Relaxed structures: Pbcm CaNb2O4(011) on P3221 SiO2(01-11)

1 cell of CaNb2O4(011) on 2 of SiO2(01-11), with [100] along [2-1-10]; the film is strained by +3.4% and −3.5% in the plane and −0.2% along its normal. The learned potential PET-MAD placed the film on the substrate, for up to three pairs of terminations. DFT then relaxed up to 6 Å on each side of the interface, with the rest of the substrate held and the rest of the film rigid, and the same atoms of each slab alone.

The interface (18 Ca, 36 Nb, 144 O and 36 Si atoms), relaxed in r2SCAN+rVV10:
234
Lattice="4.874 0 0 0 13.6808 0 0 0 57.6" pbc="T T F"
O 3.545 5.478 7.02
O 1.108 12.318 7.02
O 1.809 3.472 7.819
O 4.245 10.313 7.819
Si 2.731 4.816 8.134
Si 0.294 11.656 8.134
O 4.761 1.616 8.284
O 2.324 8.456 8.284
Si 1.31 2.265 8.704
Si 3.747 9.106 8.704
O 2.303 0.99 8.832
O 4.74 7.83 8.832
O 1.646 5.864 8.923
O 4.083 12.705 8.923
Si 3.807 0.562 8.989
Si 1.37 7.403 8.989
O 3.58 4.306 9.492
O 1.143 11.146 9.492
O 1.1 2.708 10.265
O 3.537 9.549 10.265
O 4.152 0.84 10.935
O 1.715 7.68 10.935
Si 3.594 4.703 11.023
Si 1.157 11.543 11.023
O 4.586 5.973 11.307
O 2.149 12.813 11.307
Si 0.173 2.236 11.457
Si 2.61 9.077 11.457
O 2.179 5.136 11.658
O 4.616 11.976 11.658
O 4.017 3.386 11.886
Si 1.16 6.329 11.877
O 1.58 10.226 11.886
Si 3.597 13.17 11.877
O 1.107 1.922 12.712
O 3.544 8.762 12.712
O 1.107 6.646 13.453
O 3.544 13.487 13.453
Si 1.132 2.183 14.308
Si 3.569 9.024 14.308
O 4.112 5.115 14.456
O 1.675 11.955 14.456
O 2.092 3.444 14.628
O 4.529 10.285 14.628
Si 0.173 6.402 14.743
Si 2.61 13.242 14.743
O 4.529 2.519 14.858
O 2.092 9.36 14.858
O 1.675 0.849 15.031
O 4.112 7.689 15.031
Si 3.569 3.78 15.179
Si 1.132 10.621 15.179
O 1.107 6.158 16.034
O 3.544 12.998 16.034
O 3.544 4.042 16.774
O 1.107 10.882 16.774
Si 1.132 6.419 17.629
Si 3.569 13.259 17.629
O 1.675 2.51 17.778
O 4.112 9.351 17.778
O 4.529 0.84 17.95
O 2.092 7.68 17.95
Si 2.61 3.797 18.065
Si 0.173 10.638 18.065
O 4.529 6.755 18.18
O 2.092 13.595 18.18
O 1.675 5.085 18.352
O 4.112 11.925 18.352
Si 1.132 1.176 18.5
Si 3.569 8.016 18.5
O 3.544 3.553 19.355
O 1.107 10.393 19.355
O 1.107 1.437 20.096
O 3.544 8.277 20.096
Si 3.65 3.793 20.956
O 1.791 6.721 21.05
Si 1.081 10.638 20.959
O 4.643 5.038 21.216
O 2.049 11.874 21.343
O 4.039 13.551 21.282
Si 0.198 1.11 21.394
Si 2.616 8.068 21.383
O 4.483 10.967 21.527
O 2.207 4.159 21.585
O 1.589 9.28 21.647
O 4.211 2.457 21.692
Si 1.217 5.424 21.804
Si 3.505 12.178 21.97
O 1.237 0.716 22.57
O 3.583 8.007 22.674
O 1.118 5.862 23.352
O 3.436 12.236 23.599
Si 1.342 1.147 24.115
O 2.296 2.455 24.133
O 4.383 4.149 24.293
Si 3.408 8.108 24.277
O 4.728 1.513 24.604
Si 0.173 5.604 24.638
O 1.879 8.43 24.651
Si 3.739 2.764 24.801
O 3.852 6.673 24.847
O 1.402 11.021 24.831
O 4.315 9.262 24.988
Si 2.566 12.156 24.986
O 1.831 13.631 25.094
Si 0.988 9.558 25.408
O 1.065 5.737 25.961
O 3.411 2.884 26.345
O 3.336 11.871 26.378
Nb 1.869 4.119 26.945
O 1.224 9.401 27.01
O 1.064 2.289 27.467
O 3.372 5.293 27.611
Ca 0.345 0.131 27.873
Ca 0.068 6.794 27.868
Nb 2.878 10.514 27.955
Nb 4.322 3.456 28.146
O 3.642 8.666 28.5
O 1.292 11.704 28.56
O 3.562 1.523 28.722
O 1.044 4.617 28.766
Nb 0.383 9.79 29.161
Nb 1.907 2.686 29.366
O 1.183 7.8 29.815
O 3.62 10.863 29.828
O 1.102 0.813 29.993
O 3.51 3.856 30.036
Nb 2.814 8.963 30.504
Nb 4.335 2.019 30.618
Ca 2.101 5.56 30.559
Ca 2.029 12.323 30.602
O 1.102 3.241 31.238
O 3.611 7.106 31.202
O 1.177 10.143 31.153
O 3.515 0.208 31.309
Nb 0.373 8.217 31.797
Nb 1.906 1.39 31.914
O 3.629 9.353 32.447
O 3.538 2.543 32.466
O 1.172 6.31 32.595
O 1.093 13.168 32.557
Nb 4.329 0.7 33.175
Ca 0.205 4.08 33.17
Nb 2.814 7.541 33.177
Ca 0.206 10.995 33.188
O 1.091 1.911 33.797
O 1.167 8.768 33.757
O 3.632 5.724 33.904
O 3.542 12.538 33.883
Nb 1.901 -0.001 34.466
Nb 0.369 6.913 34.497
O 3.51 1.185 35.059
O 3.601 8.054 35.079
O 1.181 5 35.17
O 1.102 11.823 35.205
Ca 2.066 2.828 35.801
Nb 2.815 6.212 35.788
Ca 2.063 9.592 35.783
Nb 4.33 13.053 35.788
O 1.099 0.6 36.369
O 1.175 7.424 36.408
O 3.605 4.369 36.497
O 3.516 11.237 36.514
Nb 0.368 5.511 37.079
Nb 1.902 12.425 37.109
O 3.629 6.697 37.671
O 3.538 13.568 37.691
O 1.172 3.654 37.82
O 1.093 10.512 37.781
Ca 0.205 1.424 38.394
Nb 2.814 4.885 38.402
Ca 0.206 8.339 38.413
Nb 4.329 11.725 38.4
O 1.167 6.112 38.981
O 1.091 12.936 39.022
O 3.632 3.068 39.128
O 3.542 9.882 39.107
Nb 0.369 4.257 39.722
Nb 1.901 11.024 39.691
O 3.601 5.398 40.304
O 3.51 12.21 40.284
O 1.181 2.344 40.395
O 1.102 9.168 40.43
Ca 2.066 0.172 41.026
Nb 2.815 3.556 41.013
Ca 2.063 6.936 41.008
Nb 4.33 10.397 41.013
O 1.175 4.768 41.633
O 1.099 11.624 41.594
O 3.605 1.713 41.722
O 3.516 8.581 41.739
Nb 0.368 2.855 42.303
Nb 1.902 9.769 42.334
O 3.629 4.041 42.896
O 3.538 10.912 42.915
O 1.172 0.998 43.044
O 1.093 7.856 43.006
Nb 2.814 2.229 43.626
Ca 0.206 5.683 43.638
Nb 4.329 9.069 43.624
Ca 0.205 12.449 43.619
O 1.167 3.456 44.206
O 1.091 10.28 44.246
O 3.542 7.226 44.332
O 3.632 0.413 44.353
Nb 1.92 8.353 44.909
Nb 0.369 1.574 44.959
O 3.536 9.529 45.525
O 3.603 2.701 45.561
O 1.13 6.478 45.626
O 1.177 13.327 45.611
Nb 2.816 0.855 46.225
Ca 2.058 4.217 46.25
Nb 4.357 7.702 46.224
Ca 2.055 11.146 46.198
O 1.137 8.903 46.832
O 1.173 2.027 46.888
O 3.557 5.863 46.915
O 3.563 12.653 46.995
Nb 1.933 7.036 47.517
Nb 0.351 0.061 47.559
O 3.581 8.178 48.149
O 3.621 1.233 48.167
O 1.121 5.115 48.286
O 1.23 11.762 48.294
Nb 4.354 6.294 48.804
Ca 0.384 9.594 48.848
Nb 2.574 13.226 48.762
Ca 0.213 2.851 48.901
O 1.18 0.712 49.419
O 1.107 7.421 49.445
O 3.504 4.41 49.46
Nb 2.193 5.753 50.064
O 3.608 6.77 50.705

The strained slab of Pbcm CaNb2O4(011) alone (18 Ca, 36 Nb and 72 O atoms), relaxed in r2SCAN+rVV10:
126
Lattice="4.874 0 0 0 13.6808 0 0 0 38.4" pbc="T T F"
O 3.439 2.886 6.894
Nb 2.099 3.974 7.567
O 3.356 5.327 8.134
O 1.085 2.213 8.203
O 1.194 8.926 8.2
Ca 0.372 0.098 8.742
Nb 4.356 3.391 8.732
Ca 0.141 6.811 8.678
Nb 2.563 10.14 8.829
O 1.318 11.616 9.292
O 1.072 4.547 9.398
O 3.569 1.496 9.453
O 3.557 8.411 9.481
Nb 0.261 9.606 10.002
Nb 1.909 2.657 10.077
O 3.526 10.692 10.646
O 3.52 3.83 10.674
O 1.093 7.651 10.717
O 1.092 0.79 10.775
Ca 2.028 5.476 11.341
Nb 4.317 2.002 11.367
Nb 2.743 8.844 11.37
Ca 2.024 12.225 11.394
O 1.088 3.213 11.979
O 1.098 10.056 11.982
O 3.485 0.177 12.083
O 3.547 7.004 12.058
Nb 0.314 8.131 12.638
Nb 1.875 1.347 12.692
O 3.588 9.293 13.249
O 3.497 2.482 13.268
O 1.131 6.25 13.397
O 1.052 13.107 13.359
Nb 4.288 0.64 13.977
Ca 0.164 4.019 13.972
Nb 2.773 7.48 13.979
Ca 0.165 10.934 13.991
O 1.05 1.85 14.599
O 1.126 8.708 14.559
O 3.591 5.664 14.706
O 3.501 12.477 14.685
Nb 0.328 6.853 15.3
Nb 1.86 13.62 15.268
O 3.469 1.125 15.861
O 3.56 7.993 15.881
O 1.139 4.939 15.972
O 1.061 11.763 16.007
Ca 2.024 2.767 16.603
Nb 2.774 6.151 16.59
Ca 2.022 9.532 16.585
Nb 4.288 12.992 16.59
O 1.057 0.539 17.171
O 1.133 7.364 17.21
O 3.564 4.308 17.299
O 3.475 11.177 17.316
Nb 0.327 5.45 17.881
Nb 1.861 12.364 17.911
O 3.588 6.637 18.474
O 3.497 13.507 18.493
O 1.131 3.594 18.622
O 1.052 10.451 18.584
Ca 0.164 1.363 19.197
Nb 2.773 4.824 19.204
Ca 0.165 8.278 19.215
Nb 4.288 11.665 19.202
O 1.126 6.052 19.784
O 1.05 12.875 19.824
O 3.591 3.008 19.93
O 3.501 9.821 19.909
Nb 0.328 4.197 20.524
Nb 1.86 10.963 20.493
O 3.56 5.337 21.106
O 3.469 12.149 21.086
O 1.139 2.284 21.197
O 1.061 9.107 21.232
Ca 2.024 0.111 21.828
Nb 2.774 3.495 21.815
Ca 2.022 6.876 21.81
Nb 4.288 10.337 21.815
O 1.133 4.708 22.435
O 1.057 11.564 22.396
O 3.564 1.652 22.524
O 3.475 8.521 22.541
Nb 0.327 2.795 23.106
Nb 1.861 9.708 23.136
O 3.588 3.981 23.698
O 3.497 10.851 23.717
O 1.131 0.938 23.846
O 1.052 7.795 23.808
Nb 2.773 2.168 24.428
Ca 0.165 5.622 24.44
Nb 4.288 9.009 24.427
Ca 0.164 12.388 24.421
O 1.126 3.396 25.008
O 1.05 10.219 25.049
O 3.501 7.165 25.134
O 3.591 0.352 25.155
Nb 1.879 8.292 25.711
Nb 0.327 1.514 25.761
O 3.495 9.468 26.327
O 3.562 2.641 26.363
O 1.089 6.418 26.428
O 1.136 13.267 26.413
Nb 2.774 0.794 27.027
Nb 4.316 7.641 27.026
Ca 2.014 11.085 27
Ca 2.016 4.157 27.052
O 1.096 8.843 27.634
O 1.131 1.967 27.69
O 3.515 5.803 27.717
O 3.521 12.592 27.797
Nb 1.891 6.975 28.319
Nb 0.309 0 28.361
O 3.58 1.173 28.969
O 3.539 8.117 28.951
O 1.079 5.055 29.088
O 1.189 11.701 29.096
Nb 4.313 6.234 29.606
Nb 2.533 13.165 29.564
Ca 0.171 2.791 29.703
Ca 0.343 9.534 29.65
O 1.139 0.652 30.221
O 1.065 7.36 30.247
O 3.462 4.349 30.262
Nb 2.152 5.693 30.866
O 3.567 6.71 31.507

The interface (18 Ca, 36 Nb, 144 O and 36 Si atoms), relaxed in r2SCAN+rVV10:
234
Lattice="4.874 0 0 0 13.6808 0 0 0 57.6" pbc="T T F"
O 3.545 5.478 7.201
O 1.108 12.318 7.201
O 1.809 3.472 8
O 4.245 10.313 8
Si 2.731 4.816 8.316
Si 0.294 11.656 8.316
O 4.761 1.616 8.466
O 2.324 8.456 8.466
Si 1.31 2.265 8.886
Si 3.747 9.106 8.886
O 2.303 0.99 9.014
O 4.74 7.83 9.014
O 1.646 5.864 9.104
O 4.083 12.705 9.104
Si 3.807 0.562 9.171
Si 1.37 7.403 9.171
O 3.58 4.306 9.673
O 1.143 11.146 9.673
O 1.1 2.708 10.446
O 3.537 9.549 10.446
O 4.152 0.84 11.117
O 1.715 7.68 11.117
Si 3.594 4.703 11.205
Si 1.157 11.543 11.205
O 4.586 5.973 11.488
O 2.149 12.813 11.488
Si 0.173 2.236 11.639
Si 2.61 9.077 11.639
O 2.179 5.136 11.84
O 4.616 11.976 11.84
O 4.017 3.386 12.067
Si 1.16 6.329 12.059
O 1.58 10.226 12.067
Si 3.597 13.17 12.059
O 1.107 1.922 12.894
O 3.544 8.762 12.894
O 1.107 6.646 13.635
O 3.544 13.487 13.635
Si 1.132 2.183 14.489
Si 3.569 9.024 14.489
O 4.112 5.115 14.638
O 1.675 11.955 14.638
O 2.092 3.444 14.81
O 4.529 10.285 14.81
Si 0.173 6.402 14.925
Si 2.61 13.242 14.925
O 4.529 2.519 15.04
O 2.092 9.36 15.04
O 1.675 0.849 15.212
O 4.112 7.689 15.212
Si 3.569 3.78 15.361
Si 1.132 10.621 15.361
O 1.107 6.158 16.216
O 3.544 12.998 16.216
O 3.544 4.042 16.956
O 1.107 10.882 16.956
Si 1.132 6.419 17.811
Si 3.569 13.259 17.811
O 1.675 2.51 17.959
O 4.112 9.351 17.959
O 4.529 0.84 18.132
O 2.092 7.68 18.132
Si 2.61 3.797 18.247
Si 0.173 10.638 18.247
O 4.529 6.755 18.362
O 2.092 13.595 18.362
O 1.675 5.085 18.534
O 4.112 11.925 18.534
Si 1.132 1.176 18.682
Si 3.569 8.016 18.682
O 3.544 3.553 19.537
O 1.107 10.393 19.537
O 1.107 1.437 20.278
O 3.544 8.277 20.278
Si 3.573 3.823 21.132
Si 1.143 10.675 21.137
O 4.117 13.612 21.207
O 4.531 5.096 21.406
O 1.71 6.737 21.418
O 2.114 11.933 21.428
Si 0.173 1.203 21.558
Si 2.634 8.054 21.606
O 2.092 4.137 21.678
O 4.545 11.027 21.692
O 1.667 9.325 21.839
O 4.138 2.502 21.862
Si 1.115 5.375 22.045
Si 3.584 12.299 21.982
O 1.153 0.946 22.825
O 3.563 7.892 22.912
O 3.605 12.698 23.544
O 0.971 5.47 23.644
O 1.945 10.97 24.327
Si 0.997 1.058 24.42
Si 3.718 8.084 24.515
O 3.818 4.02 24.647
O 4.337 1.391 24.793
O 4.787 9.268 24.764
Si 4.852 5.256 24.91
Si 2.765 12.293 24.878
O 1.863 2.348 25.022
O 4.089 6.658 25.16
O 1.54 13.406 25.154
O 2.336 8.497 25.254
Si 1.351 9.795 25.258
Si 3.517 2.632 25.499
O 0.831 4.909 26.226
O 3.605 12.192 26.202
O 1.37 10.438 26.741
Nb 1.198 3.045 27.064
Ca 0.449 12.55 27.477
O 0.399 1.265 27.691
O 0.381 8.061 27.795
O 2.642 4.182 27.86
Ca 1.247 5.963 28.181
Nb 3.513 2.393 28.262
Nb 1.795 9.286 28.342
O 0.287 3.571 28.851
O 2.729 7.503 28.945
O 2.743 0.591 28.955
O 0.309 10.427 29.06
Nb 1.119 1.682 29.599
Nb 4.397 8.544 29.588
O 2.745 2.81 30.217
O 2.758 9.698 30.158
O 0.262 13.488 30.245
O 0.325 6.65 30.283
Ca 4.257 4.388 30.835
Nb 3.517 0.977 30.89
Nb 1.964 7.849 30.906
Ca 4.285 11.355 30.896
O 0.28 2.18 31.511
O 0.321 9.048 31.525
O 2.79 6.016 31.587
O 2.712 12.822 31.598
Nb 1.075 0.268 32.171
Nb 4.4 7.178 32.208
O 2.681 1.436 32.775
O 2.772 8.307 32.794
O 0.343 5.251 32.885
O 0.264 12.074 32.923
Ca 1.23 3.078 33.517
Nb 1.981 6.464 33.503
Ca 1.231 9.844 33.498
Nb 3.496 13.305 33.505
O 0.269 0.851 34.085
O 0.345 7.675 34.125
O 2.768 4.621 34.211
O 2.679 11.488 34.232
Nb 4.409 5.763 34.794
Nb 1.067 12.677 34.825
O 2.709 0.137 35.407
O 2.8 6.949 35.387
O 0.334 3.906 35.533
O 0.256 10.764 35.498
Ca 4.247 1.675 36.111
Nb 1.981 5.136 36.116
Ca 4.245 8.592 36.129
Nb 3.495 11.976 36.116
O 0.338 6.363 36.697
O 0.262 13.188 36.736
O 2.794 3.32 36.842
O 2.705 10.133 36.825
Nb 4.408 4.508 37.437
Nb 1.068 11.275 37.407
O 2.772 5.651 38.019
O 2.681 12.461 37.999
O 0.343 2.595 38.109
O 0.264 9.418 38.148
Ca 1.23 0.422 38.741
Nb 1.981 3.808 38.728
Ca 1.231 7.188 38.722
Nb 3.496 10.649 38.73
O 0.345 5.019 39.35
O 0.269 11.876 39.31
O 2.768 1.965 39.435
O 2.679 8.832 39.456
Nb 4.409 3.107 40.019
Nb 1.067 10.021 40.05
O 2.8 4.293 40.612
O 2.709 11.162 40.632
O 0.256 8.108 40.723
O 0.334 1.251 40.758
Nb 1.981 2.48 41.341
Nb 3.495 9.32 41.341
Ca 4.247 12.7 41.336
Ca 4.245 5.936 41.354
O 0.338 3.707 41.922
O 2.705 7.477 42.05
O 0.262 10.532 41.961
O 2.794 0.664 42.067
Nb 1.068 8.619 42.632
Nb 4.408 1.852 42.662
O 2.772 2.995 43.243
O 2.681 9.805 43.224
O 0.343 13.62 43.334
O 0.264 6.762 43.372
Ca 1.231 4.532 43.947
Nb 1.981 1.152 43.952
Nb 3.496 7.993 43.954
Ca 1.23 11.447 43.966
O 0.269 9.22 44.534
O 0.345 2.363 44.575
O 2.679 6.176 44.681
O 2.768 12.99 44.66
Nb 4.406 0.437 45.248
Nb 1.056 7.337 45.278
O 2.791 1.606 45.87
O 0.226 5.418 45.928
O 2.682 8.468 45.87
O 0.336 12.253 45.933
Ca 4.251 9.961 46.519
Ca 4.265 3.223 46.586
Nb 3.463 6.619 46.567
Nb 1.989 13.444 46.567
O 0.341 0.97 47.187
O 0.231 7.791 47.208
O 2.671 4.745 47.28
O 2.814 11.6 47.267
Nb 1.025 5.887 47.836
Nb 4.457 12.763 47.833
O 0.352 10.839 48.364
O 2.636 7.05 48.477
O 2.794 0.081 48.557
O 0.246 4.02 48.638
Nb 1.889 11.885 49.095
Ca 1.254 1.612 49.222
Nb 3.425 5.219 49.175
Ca 1.092 8.691 49.287
O 0.477 13.133 49.683
O 0.219 6.383 49.78
O 2.529 3.398 50.029
O 2.388 10.359 50.014
Nb 1.184 4.714 50.413

The strained slab of Pbcm CaNb2O4(011) alone (18 Ca, 36 Nb and 72 O atoms), relaxed in r2SCAN+rVV10:
126
Lattice="4.874 0 0 0 13.6808 0 0 0 38.4" pbc="T T F"
Nb 1.135 2.883 7.494
O 2.363 10.92 7.804
O 2.46 4.191 7.875
O 0.237 1.169 8.186
O 0.493 8.171 8.237
Ca 1.127 12.595 8.616
Nb 3.458 2.355 8.73
Ca 1.288 6.034 8.694
Nb 1.938 9.427 8.81
O 0.238 3.552 9.276
O 2.657 0.534 9.439
O 2.825 7.51 9.371
O 0.408 10.454 9.572
Nb 1.061 1.709 10.083
Nb 4.483 8.548 10.067
O 2.713 2.869 10.642
O 0.375 6.638 10.735
O 2.84 9.706 10.656
O 0.271 13.487 10.724
Ca 4.288 4.386 11.327
Nb 3.505 0.996 11.353
Nb 2.017 7.855 11.361
Ca 4.279 11.324 11.409
O 0.267 2.201 11.994
O 0.367 9.05 12.001
O 2.829 6.012 12.055
O 2.719 12.829 12.062
Nb 1.089 0.282 12.649
Nb 4.434 7.184 12.676
O 2.706 1.448 13.245
O 2.797 8.319 13.264
O 0.368 5.263 13.355
O 0.289 12.086 13.393
Ca 1.255 3.09 13.987
Nb 2.006 6.476 13.973
Ca 1.256 9.856 13.968
Nb 3.521 13.317 13.975
O 0.294 0.863 14.555
O 0.37 7.687 14.595
O 2.793 4.633 14.681
O 2.703 11.5 14.702
Nb 4.434 5.775 15.264
Nb 1.092 12.689 15.295
O 2.734 0.149 15.877
O 2.825 6.961 15.857
O 0.359 3.919 16.003
O 0.28 10.776 15.968
Ca 4.272 1.688 16.581
Nb 2.006 5.148 16.586
Ca 4.269 8.604 16.599
Nb 3.52 11.988 16.586
O 0.363 6.375 17.167
O 0.286 13.2 17.206
O 2.819 3.332 17.312
O 2.73 10.145 17.295
Nb 4.433 4.52 17.907
Nb 1.093 11.287 17.877
O 2.797 5.663 18.488
O 2.706 12.473 18.469
O 0.368 2.607 18.579
O 0.289 9.43 18.617
Ca 1.255 0.434 19.211
Nb 2.006 3.82 19.198
Ca 1.256 7.2 19.192
Nb 3.521 10.661 19.2
O 0.37 5.031 19.82
O 0.294 11.888 19.779
O 2.793 1.977 19.905
O 2.703 8.844 19.926
Nb 4.434 3.119 20.489
Nb 1.092 10.033 20.52
O 2.825 4.305 21.082
O 2.734 11.174 21.102
O 0.359 1.263 21.228
O 0.28 8.12 21.193
Nb 2.006 2.492 21.811
Ca 4.269 5.948 21.824
Nb 3.52 9.332 21.811
Ca 4.272 12.712 21.806
O 0.363 3.72 22.392
O 0.286 10.544 22.431
O 2.819 0.676 22.537
O 2.73 7.489 22.52
Nb 4.433 1.864 23.132
Nb 1.093 8.631 23.101
O 2.797 3.007 23.713
O 2.706 9.817 23.694
O 0.289 6.774 23.842
O 0.368 13.632 23.804
Nb 2.006 1.164 24.422
Ca 1.256 4.544 24.417
Nb 3.521 8.005 24.424
Ca 1.255 11.459 24.436
O 0.37 2.375 25.044
O 0.294 9.232 25.004
O 2.793 13.002 25.13
O 2.703 6.188 25.151
Nb 4.431 0.45 25.718
Nb 1.081 7.35 25.748
O 2.816 1.618 26.34
O 2.707 8.48 26.34
O 0.25 5.43 26.398
O 0.361 12.265 26.403
Nb 3.488 6.631 27.037
Ca 4.276 9.973 26.989
Nb 2.014 13.456 27.037
Ca 4.29 3.235 27.055
O 0.365 0.983 27.657
O 0.256 7.803 27.678
O 2.839 11.612 27.737
O 2.696 4.757 27.75
Nb 1.05 5.899 28.306
Nb 4.482 12.775 28.303
O 0.377 10.851 28.834
O 2.66 7.062 28.946
O 2.819 0.093 29.027
O 0.27 4.032 29.108
Nb 3.45 5.232 29.645
Nb 1.913 11.897 29.565
Ca 1.279 1.624 29.692
Ca 1.116 8.703 29.757
O 0.244 6.395 30.25
O 0.501 13.145 30.153
O 2.554 3.41 30.498
O 2.412 10.371 30.483
Nb 1.209 4.726 30.882

The interface (18 Ca, 36 Nb, 144 O and 36 Si atoms), relaxed in r2SCAN+rVV10:
234
Lattice="4.874 0 0 0 13.6808 0 0 0 57.6" pbc="T T F"
O 3.545 5.478 7.248
O 1.108 12.318 7.248
O 1.809 3.472 8.047
O 4.245 10.313 8.047
Si 2.731 4.816 8.362
Si 0.294 11.656 8.362
O 4.761 1.616 8.512
O 2.324 8.456 8.512
Si 1.31 2.265 8.932
Si 3.747 9.106 8.932
O 2.303 0.99 9.061
O 4.74 7.83 9.061
Si 3.807 0.562 9.218
O 1.646 5.864 9.151
Si 1.37 7.403 9.218
O 4.083 12.705 9.151
O 3.58 4.306 9.72
O 1.143 11.146 9.72
O 1.1 2.708 10.493
O 3.537 9.549 10.493
O 4.152 0.84 11.163
O 1.715 7.68 11.163
Si 3.594 4.703 11.251
Si 1.157 11.543 11.251
O 4.586 5.973 11.535
O 2.149 12.813 11.535
Si 0.173 2.236 11.685
Si 2.61 9.077 11.685
O 2.179 5.136 11.886
O 4.616 11.976 11.886
O 4.017 3.386 12.114
Si 1.16 6.329 12.105
O 1.58 10.226 12.114
Si 3.597 13.17 12.105
O 1.107 1.922 12.941
O 3.544 8.762 12.941
O 1.107 6.646 13.681
O 3.544 13.487 13.681
Si 1.132 2.183 14.536
Si 3.569 9.024 14.536
O 4.112 5.115 14.685
O 1.675 11.955 14.685
O 2.092 3.444 14.857
O 4.529 10.285 14.857
Si 0.173 6.402 14.972
Si 2.61 13.242 14.972
O 4.529 2.519 15.087
O 2.092 9.36 15.087
O 1.675 0.849 15.259
O 4.112 7.689 15.259
Si 3.569 3.78 15.407
Si 1.132 10.621 15.407
O 1.107 6.158 16.262
O 3.544 12.998 16.262
O 3.544 4.042 17.003
O 1.107 10.882 17.003
Si 1.132 6.419 17.858
Si 3.569 13.259 17.858
O 1.675 2.51 18.006
O 4.112 9.351 18.006
O 4.529 0.84 18.178
O 2.092 7.68 18.178
Si 2.61 3.797 18.293
Si 0.173 10.638 18.293
O 4.529 6.755 18.408
O 2.092 13.595 18.408
O 1.675 5.085 18.581
O 4.112 11.925 18.581
Si 1.132 1.176 18.729
Si 3.569 8.016 18.729
O 3.544 3.553 19.584
O 1.107 10.393 19.584
O 1.107 1.437 20.324
O 3.544 8.277 20.324
Si 3.629 3.848 21.185
Si 1.071 10.666 21.176
O 3.977 13.608 21.201
O 1.747 6.775 21.391
O 4.616 5.093 21.478
O 2.008 11.942 21.468
Si 0.112 1.143 21.566
Si 2.633 8.096 21.642
O 4.462 11.024 21.705
O 2.165 4.19 21.757
O 4.184 2.502 21.888
O 1.642 9.352 21.899
Si 3.485 12.286 21.995
Si 1.194 5.438 22.109
O 0.902 0.647 22.882
O 3.638 8.007 22.904
O 3.428 12.566 23.588
O 1.162 5.732 23.689
O 2.425 2.226 24.151
Si 1.241 1.172 24.368
O 4.118 4.236 24.416
Si 3.493 8.101 24.512
O 1.938 8.383 24.878
Si 0.183 5.465 24.971
Si 2.754 12.321 25.032
O 4.822 1.77 25.113
Si 3.606 2.862 25.052
O 4.388 9.389 25.12
O 1.86 10.951 25.054
O 4.051 6.758 25.169
O 1.734 13.594 25.328
Si 1.124 9.581 25.692
O 3.872 12.179 26.18
O 0.875 5.213 26.359
O 2.925 3.103 26.487
Nb 3.517 10.291 27.14
Ca 0.598 13.142 27.599
O 4.312 8.428 27.772
O 4.377 1.448 27.932
O 2.012 11.386 27.912
Ca 0.194 6.237 28.122
Nb 2.888 2.626 28.335
Nb 1.145 9.577 28.366
O 4.357 10.707 28.923
O 1.888 0.954 28.982
O 4.283 3.884 29.027
O 1.88 7.679 29.01
Nb 3.532 8.798 29.65
Nb 0.242 2.027 29.709
O 1.918 3.176 30.146
O 4.338 6.928 30.347
O 1.942 9.951 30.304
O 4.308 0.147 30.358
Ca 3.411 11.683 30.827
Nb 2.675 1.308 30.967
Ca 3.423 4.707 30.973
Nb 1.119 8.125 30.955
O 4.303 2.501 31.613
O 4.358 9.343 31.555
O 1.946 6.31 31.677
O 1.878 13.141 31.651
Nb 0.237 0.577 32.254
Nb 3.558 7.488 32.275
O 1.838 1.747 32.843
O 1.928 8.617 32.862
O 4.373 5.561 32.953
O 4.295 12.384 32.991
Ca 0.387 3.388 33.585
Nb 1.138 6.775 33.571
Ca 0.388 10.154 33.566
Nb 2.652 13.615 33.573
O 4.299 1.162 34.153
O 4.376 7.985 34.193
O 1.924 4.931 34.279
O 1.835 11.799 34.3
Nb 3.565 6.073 34.862
Nb 0.223 12.988 34.894
O 1.865 0.447 35.475
O 1.956 7.259 35.456
O 4.365 4.217 35.602
O 4.286 11.074 35.566
Ca 3.403 1.986 36.18
Nb 1.137 5.446 36.184
Ca 3.401 8.902 36.197
Nb 2.651 12.286 36.184
O 4.368 6.674 36.765
O 4.292 13.498 36.804
O 1.95 3.631 36.911
O 1.861 10.443 36.893
Nb 3.565 4.818 37.505
Nb 0.224 11.585 37.475
O 1.928 5.961 38.087
O 1.838 12.771 38.068
O 4.373 2.905 38.178
O 4.295 9.729 38.216
Ca 0.387 0.732 38.81
Nb 1.138 4.119 38.796
Ca 0.388 7.498 38.791
Nb 2.652 10.959 38.798
O 4.376 5.329 39.418
O 4.299 12.186 39.378
O 1.924 2.275 39.504
O 1.835 9.143 39.525
Nb 3.565 3.417 40.087
Nb 0.223 10.332 40.118
O 1.956 4.603 40.68
O 1.865 11.472 40.7
O 4.365 1.561 40.826
O 4.286 8.418 40.791
Nb 1.137 2.79 41.409
Ca 3.401 6.246 41.422
Nb 2.651 9.63 41.409
Ca 3.403 13.011 41.404
O 4.368 4.018 41.99
O 4.292 10.842 42.029
O 1.95 0.975 42.135
O 1.861 7.787 42.118
Nb 3.565 2.162 42.73
Nb 0.224 8.929 42.7
O 1.928 3.305 43.312
O 1.838 10.116 43.292
O 4.373 0.249 43.402
O 4.295 7.073 43.441
Nb 1.138 1.463 44.021
Ca 0.388 4.842 44.015
Nb 2.652 8.303 44.023
Ca 0.387 11.757 44.034
O 4.376 2.673 44.643
O 4.299 9.53 44.602
O 1.835 6.487 44.749
O 1.924 13.3 44.728
Nb 3.555 0.742 45.319
Nb 0.222 7.651 45.352
O 1.927 1.909 45.927
O 4.262 5.732 45.945
O 1.856 8.771 45.963
O 4.352 12.56 46.034
Ca 3.379 3.541 46.532
Nb 1.121 0.094 46.63
Nb 2.64 6.903 46.644
Ca 3.418 10.27 46.617
O 4.356 1.286 47.262
O 1.831 5.022 47.308
O 4.284 8.088 47.301
O 1.933 11.927 47.3
Nb 0.18 6.136 47.856
Nb 3.553 13.101 47.939
O 4.304 4.269 48.444
O 1.884 0.494 48.59
O 1.815 7.175 48.625
O 4.301 11.137 48.607
Ca 0.524 2.335 49.209
Nb 2.758 5.379 49.175
Nb 1.132 12.277 49.165
Ca 0.311 8.794 49.395
O 4.245 6.558 49.732
O 4.382 13.345 49.911
O 2.042 3.842 49.955
O 1.882 10.413 50.003
Nb 3.319 11.657 50.38
